Relaxed surfaces of Pd3Ti (P63/mmc)

Miller indices refer to the conventional cell with roughly a = 5.5 Å, c = 4.5 Å. A slab's termination, or an adsorbate's site, needn't be the most stable one. Unless it was free, the lattice is the bulk crystal's, which may come from another functional.

A (0001) slab (18 Pd and 6 Ti atoms), relaxed in r2SCAN:
24
Lattice="5.5197 0 0 -2.7598 4.7802 0 0 0 25.8921" pbc="T T F"
Pd 0 1.623 7.347
Pd -1.355 3.969 7.347
Pd 1.355 3.969 7.347
Ti 2.76 1.593 7.585
Ti 0 3.187 9.47
Pd 1.384 0.799 9.613
Pd 4.136 0.799 9.613
Pd 2.76 3.182 9.613
Pd 0 1.602 11.832
Ti 2.76 1.593 11.845
Pd -1.372 3.979 11.832
Pd 1.372 3.979 11.832
Ti 0 3.187 14.047
Pd 1.388 0.801 14.06
Pd 4.132 0.801 14.06
Pd 2.76 3.178 14.06
Pd 0 1.598 16.28
Pd -1.376 3.981 16.28
Pd 1.376 3.981 16.28
Ti 2.76 1.593 16.422
Ti 0 3.187 18.307
Pd 1.405 0.811 18.545
Pd 4.114 0.811 18.545
Pd 2.76 3.158 18.545

A (10-10) slab (18 Pd and 6 Ti atoms), relaxed in r2SCAN:
24
Lattice="4.4768 0 0 0 5.5197 0 0 0 27.4398" pbc="T T F"
Pd 3.358 1.394 7.39
Pd 3.358 4.126 7.39
Pd 1.119 0 8.075
Ti 1.119 2.76 8.275
Ti 3.358 0 9.634
Pd 3.358 2.76 9.754
Pd 1.119 1.362 10.529
Pd 1.119 4.157 10.529
Pd 3.358 1.369 12.138
Pd 3.358 4.15 12.138
Ti 1.119 0 12.943
Pd 1.119 2.76 12.922
Pd 3.358 0 14.518
Ti 3.358 2.76 14.497
Pd 1.119 1.391 15.302
Pd 1.119 4.129 15.302
Pd 3.358 1.398 16.911
Pd 3.358 4.122 16.911
Pd 1.119 0 17.685
Ti 1.119 2.76 17.806
Ti 3.358 0 19.164
Pd 3.358 2.76 19.364
Pd 1.119 1.366 20.05
Pd 1.119 4.154 20.05

A (20-21) slab (30 Pd and 10 Ti atoms), relaxed in r2SCAN:
40
Lattice="5.5197 0 0 2.7598 10.1498 0 0 0 23.4916" pbc="T T F"
Pd 5.52 4.051 7.341
Pd 4.124 9.303 7.353
Pd 6.916 9.303 7.353
Ti 2.76 4.278 7.609
Pd 4.154 6.468 7.648
Pd 6.886 6.468 7.648
Pd 2.76 1.613 7.65
Ti 5.52 1.361 7.89
Ti 2.76 8.159 9.342
Pd 5.52 8.118 9.425
Pd 1.374 3.059 9.494
Pd 4.146 3.059 9.494
Ti 5.52 5.412 9.721
Pd 1.383 0.334 9.823
Pd 4.136 0.334 9.823
Pd 2.76 5.415 9.848
Pd 4.158 7.014 11.533
Pd 6.881 7.014 11.533
Pd 2.76 1.937 11.609
Ti 5.52 1.939 11.582
Pd 2.76 9.357 11.883
Ti 5.52 9.355 11.91
Pd 1.362 4.281 11.959
Pd 4.158 4.281 11.959
Pd 2.76 5.879 13.644
Pd 1.376 0.81 13.668
Pd 4.143 0.81 13.668
Ti 5.52 5.883 13.771
Pd 4.146 8.235 13.998
Pd 6.894 8.235 13.998
Pd 5.52 3.176 14.067
Ti 2.76 3.135 14.15
Ti 5.52 9.934 15.601
Pd 1.366 4.826 15.844
Pd 4.154 4.826 15.844
Pd 2.76 9.682 15.841
Ti 2.76 7.016 15.883
Pd 1.396 1.991 16.138
Pd 4.124 1.991 16.138
Pd 5.52 7.244 16.151

A (10-13) slab (48 Pd and 16 Ti atoms), relaxed in r2SCAN:
64
Lattice="5.5197 0 0 2.7598 15.0231 0 0 0 26.3311" pbc="T T F"
Pd 1.39 0.098 7.449
Pd 4.13 0.098 7.449
Pd 5.52 12.921 8.081
Ti 2.76 13.107 8.298
Pd 2.76 4.681 8.359
Ti 5.52 4.593 8.594
Pd 4.119 10.671 8.798
Pd 6.921 10.671 8.798
Pd 1.38 2.451 8.934
Pd 4.14 2.451 8.934
Pd 2.76 8.45 9.442
Ti 2.76 0.082 9.676
Ti 5.52 8.506 9.669
Pd 5.52 0.171 9.789
Pd 1.361 6.197 10.098
Pd 4.159 6.197 10.098
Pd 4.131 12.889 10.486
Pd 6.908 12.889 10.486
Ti 2.76 3.833 10.819
Pd 5.52 3.876 10.923
Ti 2.76 10.56 11.062
Pd 5.52 10.604 11.2
Pd 1.401 1.587 11.61
Pd 4.119 1.587 11.61
Pd 4.139 8.334 11.871
Pd 6.901 8.334 11.871
Ti 2.76 14.309 12.388
Pd 5.52 14.327 12.352
Pd 2.76 6.031 12.527
Ti 5.52 6.057 12.538
Pd 4.124 12.019 13.075
Pd 6.915 12.019 13.075
Pd 1.396 3.778 13.256
Pd 4.124 3.778 13.256
Ti 5.52 9.74 13.793
Pd 2.76 9.765 13.804
Ti 2.76 1.488 13.943
Pd 5.52 1.469 13.979
Pd 1.381 7.462 14.46
Pd 4.139 7.462 14.46
Pd 4.119 14.209 14.721
Pd 6.92 14.209 14.721
Pd 5.52 5.193 15.131
Ti 2.76 5.237 15.269
Pd 5.52 11.92 15.408
Ti 2.76 11.963 15.512
Pd 1.389 2.908 15.846
Pd 4.131 2.908 15.846
Pd 4.159 9.6 16.233
Pd 6.881 9.6 16.233
Pd 2.76 0.602 16.542
Ti 5.52 0.691 16.655
Ti 5.52 7.291 16.662
Pd 2.76 7.347 16.889
Pd 4.14 13.346 17.397
Pd 6.9 13.346 17.397
Pd 1.401 5.126 17.533
Pd 4.119 5.126 17.533
Ti 5.52 11.204 17.737
Ti 2.76 2.69 18.033
Pd 2.76 11.116 17.972
Pd 5.52 2.875 18.25
Pd 1.37 0.676 18.882
Pd 4.15 0.676 18.882
